Relaxed structures from a DFT study of these cases:
- Sb in place of one Mo atom 3.1 Å below the Si-terminated tetragonal MoSi2(112) surface
- Sb in place of one Mo atom 5.0 Å below the Si-terminated tetragonal MoSi2(112) surface

They can include metastable forms, forms that only their symmetry keeps from distorting, and reference structures, such as a clean host or a free molecule. Many lattices were held, and may come from another functional. Learned potentials proposed many of the starting structures, and made any amorphous part.

A slab (19 Mo, 1 Sb and 48 Si atoms), relaxed in rev-vdW-DF2 with the first 20 atoms held:
68
Lattice="9.0932 0 0 -4.5466 9.0856 0 0 0 24" pbc="T T F"
Si 2.273 3.452 5.5
Si 6.82 3.452 5.5
Si -2.273 7.995 5.5
Si 2.273 7.995 5.5
Si 0 2.289 6.172
Si 4.546 2.289 6.172
Si 0 6.832 6.172
Si 4.546 6.832 6.172
Mo 2.273 1.168 6.82
Mo 6.82 1.168 6.82
Mo -2.273 5.711 6.82
Mo 2.273 5.711 6.82
Si 0 0.047 7.468
Si 4.546 0.047 7.468
Si 0 4.59 7.468
Si 4.546 4.59 7.468
Si 2.273 3.426 8.141
Si 6.82 3.426 8.141
Si -2.273 7.969 8.141
Si 2.273 7.969 8.141
Mo 0.004 2.292 8.803
Mo 4.543 2.292 8.8
Mo -0.003 6.837 8.799
Mo 4.55 6.841 8.794
Si 2.271 1.159 9.403
Si 6.821 1.166 9.405
Si -2.274 5.703 9.416
Si 2.275 5.712 9.398
Si -0.003 0.009 10.099
Si 4.553 0.005 10.093
Si -0.005 4.547 10.096
Si 4.549 4.549 10.088
Mo 2.261 3.425 10.761
Mo 6.823 3.422 10.76
Mo -2.273 7.951 10.774
Mo 2.275 7.976 10.752
Si -0.011 2.302 11.432
Si 4.552 2.289 11.407
Si 0.008 6.833 11.405
Si 4.546 6.836 11.411
Si 2.262 1.147 12.082
Si 6.83 1.179 12.114
Si -2.283 5.642 12.104
Si 2.283 5.697 12.064
Mo 0.007 0.004 12.729
Mo 4.551 0.012 12.712
Mo 4.518 4.538 12.679
Mo -0.002 4.575 12.741
Si 2.262 3.389 13.328
Si -2.226 7.993 13.272
Si 2.304 7.966 13.326
Si 6.804 3.51 13.418
Si 4.516 2.233 14.088
Si 0.085 6.827 14.084
Si 4.564 6.767 14.087
Si -0.03 2.331 14.174
Mo 2.266 1.078 14.648
Mo 2.332 5.658 14.611
Mo 6.803 1.161 14.668
Si -0.031 0.149 15.343
Si 4.442 4.481 15.269
Si 0.161 4.578 15.349
Si -0.057 9.065 15.351
Si -2.724 7.5 15.531
Si 2.225 3.292 15.835
Si 2.113 7.892 15.792
Si 6.412 3.383 15.967
Sb -1.523 5.526 17.079

A slab (19 Mo, 1 Sb and 48 Si atoms), relaxed in rev-vdW-DF2 with the first 20 atoms held:
68
Lattice="9.0932 0 0 -4.5466 9.0856 0 0 0 24" pbc="T T F"
Si 2.273 3.452 5.5
Si 6.82 3.452 5.5
Si -2.273 7.995 5.5
Si 2.273 7.995 5.5
Si 0 2.289 6.172
Si 4.546 2.289 6.172
Si 0 6.832 6.172
Si 4.546 6.832 6.172
Mo 2.273 1.168 6.82
Mo 6.82 1.168 6.82
Mo -2.273 5.711 6.82
Mo 2.273 5.711 6.82
Si 0 0.047 7.468
Si 4.546 0.047 7.468
Si 0 4.59 7.468
Si 4.546 4.59 7.468
Si 2.273 3.426 8.141
Si 6.82 3.426 8.141
Si -2.273 7.969 8.141
Si 2.273 7.969 8.141
Mo 0.004 2.293 8.8
Mo 4.544 2.293 8.803
Mo -0.002 6.841 8.794
Mo 4.549 6.837 8.799
Si 2.275 1.159 9.403
Si 6.818 1.166 9.404
Si -2.272 5.703 9.416
Si 2.272 5.712 9.398
Si 4.551 0.01 10.1
Si 9.086 0.004 10.091
Si -0.001 4.55 10.089
Si 4.552 4.546 10.097
Mo 2.286 3.426 10.762
Mo 6.816 3.422 10.76
Mo -2.274 7.951 10.772
Mo 2.271 7.975 10.751
Si -0.006 2.289 11.406
Si 4.556 2.302 11.432
Si 0 6.837 11.413
Si 4.538 6.833 11.404
Si 2.284 1.147 12.082
Si 6.808 1.177 12.112
Si -2.264 5.644 12.103
Si 2.264 5.696 12.063
Mo -0.005 0.011 12.708
Mo 4.538 0.004 12.729
Mo 0.029 4.537 12.681
Mo 4.548 4.576 12.742
Si 2.282 3.387 13.331
Si -2.326 7.992 13.271
Si 2.246 7.966 13.328
Si 6.837 3.506 13.414
Si 0.031 2.225 14.082
Si -0.013 6.769 14.089
Si 4.459 6.829 14.08
Si 4.578 2.33 14.182
Mo 2.277 1.076 14.649
Mo 2.219 5.653 14.61
Mo 6.839 1.159 14.664
Si 4.579 0.141 15.345
Si 0.117 4.478 15.266
Si -4.494 9.05 15.342
Si 4.394 4.583 15.351
Si -1.825 7.497 15.53
Si 2.356 3.287 15.842
Si 2.4 7.89 15.801
Si 7.24 3.383 15.957
Sb 6.082 5.516 17.083

A slab (19 Mo, 1 Sb and 48 Si atoms), relaxed in rev-vdW-DF2 with the first 20 atoms held:
68
Lattice="9.0932 0 0 -4.5466 9.0856 0 0 0 24" pbc="T T F"
Si 2.273 3.452 5.5
Si 6.82 3.452 5.5
Si -2.273 7.995 5.5
Si 2.273 7.995 5.5
Si 0 2.289 6.172
Si 4.546 2.289 6.172
Si 0 6.832 6.172
Si 4.546 6.832 6.172
Mo 2.273 1.168 6.82
Mo 6.82 1.168 6.82
Mo -2.273 5.711 6.82
Mo 2.273 5.711 6.82
Si 0 0.047 7.468
Si 4.546 0.047 7.468
Si 0 4.59 7.468
Si 4.546 4.59 7.468
Si 2.273 3.426 8.141
Si 6.82 3.426 8.141
Si -2.273 7.969 8.141
Si 2.273 7.969 8.141
Mo 0.005 2.295 8.802
Mo 4.542 2.294 8.799
Mo -0.001 6.837 8.798
Mo 4.55 6.84 8.8
Si 2.271 1.163 9.408
Si 6.822 1.164 9.401
Si -2.272 5.706 9.419
Si 2.274 5.708 9.403
Si -0.002 0.01 10.093
Si 4.548 0.002 10.092
Si -0.002 4.546 10.094
Si 4.553 4.555 10.099
Mo 2.273 3.432 10.778
Mo 6.819 3.42 10.752
Mo -2.268 7.955 10.777
Mo 2.269 7.971 10.758
Si -0.005 2.302 11.429
Si 4.549 2.292 11.384
Si 0.01 6.833 11.4
Si 4.545 6.851 11.418
Si 6.83 1.145 12.077
Si 2.253 1.159 12.104
Si -2.27 5.644 12.118
Si 2.284 5.695 12.093
Mo 0.005 0.014 12.697
Mo 4.531 0.009 12.719
Mo -0.003 4.557 12.726
Mo 4.556 4.558 12.723
Si 6.808 3.419 13.347
Si -2.243 7.994 13.28
Si 2.278 3.399 13.371
Si 2.289 7.978 13.369
Si 4.582 2.283 14.008
Si 0.052 6.788 14.032
Si 4.489 6.83 14.044
Si -0.096 2.38 14.22
Mo 6.774 1.068 14.604
Mo 2.281 1.121 14.658
Mo 2.296 5.642 14.665
Si -0.072 0.199 15.308
Si 4.579 4.524 15.319
Si -0.091 4.64 15.335
Si -0.069 9.031 15.347
Si -2.813 7.617 15.534
Si 2.063 3.335 15.889
Si 2.018 7.849 15.879
Si 4.431 2.224 16.44
Sb -2.299 5.332 16.783

A slab (19 Mo, 1 Sb and 48 Si atoms), relaxed in rev-vdW-DF2 with the first 20 atoms held:
68
Lattice="9.0932 0 0 -4.5466 9.0856 0 0 0 24" pbc="T T F"
Si 2.273 3.452 5.5
Si 6.82 3.452 5.5
Si -2.273 7.995 5.5
Si 2.273 7.995 5.5
Si 0 2.289 6.172
Si 4.546 2.289 6.172
Si 0 6.832 6.172
Si 4.546 6.832 6.172
Mo 2.273 1.168 6.82
Mo 6.82 1.168 6.82
Mo -2.273 5.711 6.82
Mo 2.273 5.711 6.82
Si 0 0.047 7.468
Si 4.546 0.047 7.468
Si 0 4.59 7.468
Si 4.546 4.59 7.468
Si 2.273 3.426 8.141
Si 6.82 3.426 8.141
Si -2.273 7.969 8.141
Si 2.273 7.969 8.141
Mo 0.006 2.292 8.806
Mo 4.541 2.292 8.801
Mo -0.002 6.838 8.799
Mo 4.548 6.837 8.797
Si 2.272 1.159 9.402
Si 6.82 1.164 9.401
Si -2.273 5.705 9.413
Si 2.273 5.71 9.4
Si 4.55 0.004 10.095
Si 9.091 0.003 10.097
Si -0.005 4.549 10.094
Si 4.552 4.55 10.094
Mo 2.278 7.972 10.75
Mo 2.27 3.427 10.773
Mo 6.822 3.422 10.752
Mo -2.281 7.956 10.786
Si -0.014 2.297 11.427
Si 4.556 2.297 11.417
Si -0.006 6.836 11.406
Si 4.552 6.835 11.406
Si 2.282 1.144 12.06
Si 6.818 1.167 12.09
Si -2.278 5.667 12.09
Si 2.271 5.697 12.075
Mo 4.533 0.003 12.713
Mo 0.003 4.568 12.708
Mo 4.543 4.561 12.704
Mo -4.532 9.079 12.766
Si 2.245 3.423 13.323
Si 2.271 7.952 13.317
Si 6.82 3.499 13.381
Si -2.277 8.022 13.396
Si -0.013 2.267 14.144
Si 4.574 2.271 14.109
Si 0.039 6.814 14.086
Si 4.476 6.783 14.065
Mo 6.802 1.085 14.612
Mo 2.289 1.193 14.65
Mo 2.267 5.656 14.65
Si 4.463 0.022 15.335
Si -0.114 4.598 15.306
Si 4.835 4.645 15.278
Si 9.018 0.019 15.373
Si 6.922 3.221 15.843
Si 2.523 3.398 15.752
Si 2.003 7.892 15.811
Sb -2.258 6.681 15.886
Si 1.72 0.001 16.911

A slab (19 Mo, 1 Sb and 48 Si atoms), relaxed in rev-vdW-DF2 with the first 20 atoms held:
68
Lattice="9.0932 0 0 -4.5466 9.0856 0 0 0 24" pbc="T T F"
Si 2.273 3.452 5.5
Si 6.82 3.452 5.5
Si -2.273 7.995 5.5
Si 2.273 7.995 5.5
Si 0 2.289 6.172
Si 4.546 2.289 6.172
Si 0 6.832 6.172
Si 4.546 6.832 6.172
Mo 2.273 1.168 6.82
Mo 6.82 1.168 6.82
Mo -2.273 5.711 6.82
Mo 2.273 5.711 6.82
Si 0 0.047 7.468
Si 4.546 0.047 7.468
Si 0 4.59 7.468
Si 4.546 4.59 7.468
Si 2.273 3.426 8.141
Si 6.82 3.426 8.141
Si -2.273 7.969 8.141
Si 2.273 7.969 8.141
Mo 0 2.287 8.829
Mo 4.547 2.296 8.808
Mo 0 6.844 8.843
Mo 4.547 6.827 8.789
Si 2.277 1.157 9.399
Si 6.816 1.157 9.399
Si -2.274 5.703 9.407
Si 2.274 5.704 9.407
Si 4.547 0.021 10.104
Si 4.547 4.546 10.092
Si 0 4.567 10.116
Si 4.547 9.054 10.066
Mo 2.285 3.421 10.773
Mo 6.808 3.419 10.773
Mo -2.273 7.966 10.774
Mo 2.273 7.967 10.774
Si 4.548 6.808 11.34
Si 4.546 2.337 11.429
Si -0.001 2.392 11.401
Si 0 6.827 11.471
Si 2.38 1.166 12.054
Si 6.712 1.166 12.052
Si -2.272 5.681 12.104
Si 2.272 5.681 12.104
Mo 4.546 0.044 12.714
Mo 0.001 4.53 12.741
Mo 4.548 4.612 12.734
Sb -0.002 0.138 13.14
Si -2.008 7.875 13.347
Si 2.007 7.874 13.348
Si 2.23 3.401 13.382
Si 6.864 3.401 13.382
Si 4.548 2.279 14.168
Si 4.546 6.654 14.344
Mo 2.286 1.134 14.644
Mo 6.807 1.132 14.64
Si -0.001 2.453 14.601
Si 0 6.914 14.552
Mo -2.269 5.649 14.674
Mo 2.269 5.648 14.677
Si 4.551 4.469 15.341
Si 4.547 0.077 15.409
Si 0.001 4.631 15.417
Si -2.811 7.914 15.734
Si 2.807 7.916 15.733
Si 2.382 3.334 15.949
Si 6.728 3.332 15.955
Si 0 0.477 16.339

A slab (19 Mo, 1 Sb and 48 Si atoms), relaxed in rev-vdW-DF2 with the first 20 atoms held:
68
Lattice="9.0932 0 0 -4.5466 9.0856 0 0 0 24" pbc="T T F"
Si 2.273 3.452 5.5
Si 6.82 3.452 5.5
Si -2.273 7.995 5.5
Si 2.273 7.995 5.5
Si 0 2.289 6.172
Si 4.546 2.289 6.172
Si 0 6.832 6.172
Si 4.546 6.832 6.172
Mo 2.273 1.168 6.82
Mo 6.82 1.168 6.82
Mo -2.273 5.711 6.82
Mo 2.273 5.711 6.82
Si 0 0.047 7.468
Si 4.546 0.047 7.468
Si 0 4.59 7.468
Si 4.546 4.59 7.468
Si 2.273 3.426 8.141
Si 6.82 3.426 8.141
Si -2.273 7.969 8.141
Si 2.273 7.969 8.141
Mo -0.001 2.296 8.786
Mo 4.546 2.296 8.785
Mo 0 6.841 8.813
Mo 4.548 6.835 8.783
Si 2.273 1.151 9.396
Si 6.817 1.155 9.395
Si -2.282 5.701 9.404
Si 2.284 5.701 9.399
Si 4.541 0.021 10.115
Si 0.003 4.539 10.096
Si 4.554 4.558 10.106
Si -0.001 0.016 10.178
Mo 2.278 3.411 10.742
Mo 6.823 3.415 10.745
Mo 2.279 7.959 10.744
Mo -2.285 7.959 10.76
Si -0.004 2.297 11.403
Si 4.555 2.284 11.424
Si -0.024 6.857 11.441
Si 4.534 6.877 11.426
Si 2.252 1.116 12.085
Si 6.856 1.119 12.069
Si -2.261 5.695 12.083
Si 2.272 5.684 12.062
Mo 4.548 0.03 12.709
Mo 0.005 4.539 12.688
Mo 4.541 4.571 12.707
Si 2.255 3.379 13.304
Si 6.835 3.378 13.344
Si 2.246 8.016 13.269
Si -2.714 8.065 13.304
Si 0.002 2.217 14.088
Si 4.557 2.284 14.129
Si 0.055 6.787 14.099
Si 4.601 6.677 14.191
Mo 2.294 1.126 14.647
Mo 6.792 1.122 14.627
Mo -2.225 5.603 14.607
Mo 2.287 5.629 14.602
Si 4.655 0.141 15.333
Si 0.097 4.494 15.253
Si 4.665 4.509 15.317
Si -1.744 7.817 15.581
Si 2.762 7.849 15.616
Si 2.524 3.359 15.785
Si 7.165 3.397 15.919
Sb 0.053 0.445 16.415
Si 6.868 1.598 17.355

A slab (19 Mo, 1 Sb and 48 Si atoms), relaxed in rev-vdW-DF2 with the first 20 atoms held:
68
Lattice="9.0932 0 0 -4.5466 9.0856 0 0 0 24" pbc="T T F"
Si 2.273 3.452 5.5
Si 6.82 3.452 5.5
Si -2.273 7.995 5.5
Si 2.273 7.995 5.5
Si 0 2.289 6.172
Si 4.546 2.289 6.172
Si 0 6.832 6.172
Si 4.546 6.832 6.172
Mo 2.273 1.168 6.82
Mo 6.82 1.168 6.82
Mo -2.273 5.711 6.82
Mo 2.273 5.711 6.82
Si 0 0.047 7.468
Si 4.546 0.047 7.468
Si 0 4.59 7.468
Si 4.546 4.59 7.468
Si 2.273 3.426 8.141
Si 6.82 3.426 8.141
Si -2.273 7.969 8.141
Si 2.273 7.969 8.141
Mo 0.003 2.284 8.845
Mo 4.544 2.284 8.844
Mo -0.008 6.839 8.839
Mo 4.554 6.838 8.84
Si 6.819 1.271 9.347
Si 2.273 5.633 9.319
Si 2.274 1.202 9.406
Si -2.273 5.692 9.431
Si 0.158 0.036 10.096
Si 4.389 0.036 10.095
Si 0.005 4.559 10.135
Si 4.54 4.559 10.134
Mo 2.274 3.444 10.78
Mo 6.817 3.411 10.808
Mo -2.273 7.965 10.791
Sb 2.274 8.04 11.002
Si 0.002 2.298 11.491
Si 4.546 2.299 11.493
Si -0.158 6.801 11.511
Si 4.707 6.801 11.513
Si 2.275 1.136 12.124
Si -2.272 5.644 12.154
Si 6.82 1.325 12.323
Si 2.273 5.566 12.255
Mo 0.031 9.084 12.742
Mo 4.517 9.082 12.742
Mo -0.005 4.557 12.752
Mo 4.551 4.559 12.754
Si 2.276 3.37 13.414
Si -2.275 7.938 13.41
Si 6.815 3.465 13.486
Si 2.272 7.981 13.767
Si 0 2.316 14.33
Si 4.541 2.318 14.338
Si -0.006 6.842 14.338
Si 4.548 6.841 14.343
Mo 2.272 1.101 14.656
Mo 2.27 5.643 14.722
Mo -2.274 5.675 14.703
Mo 6.818 1.166 14.758
Si 4.546 0.01 15.403
Si 9.056 0.012 15.406
Si -0.011 4.557 15.392
Si 4.531 4.553 15.394
Si 2.207 3.327 15.94
Si 6.77 3.388 16.032
Si -2.364 7.907 15.96
Si 2.152 7.888 16.231
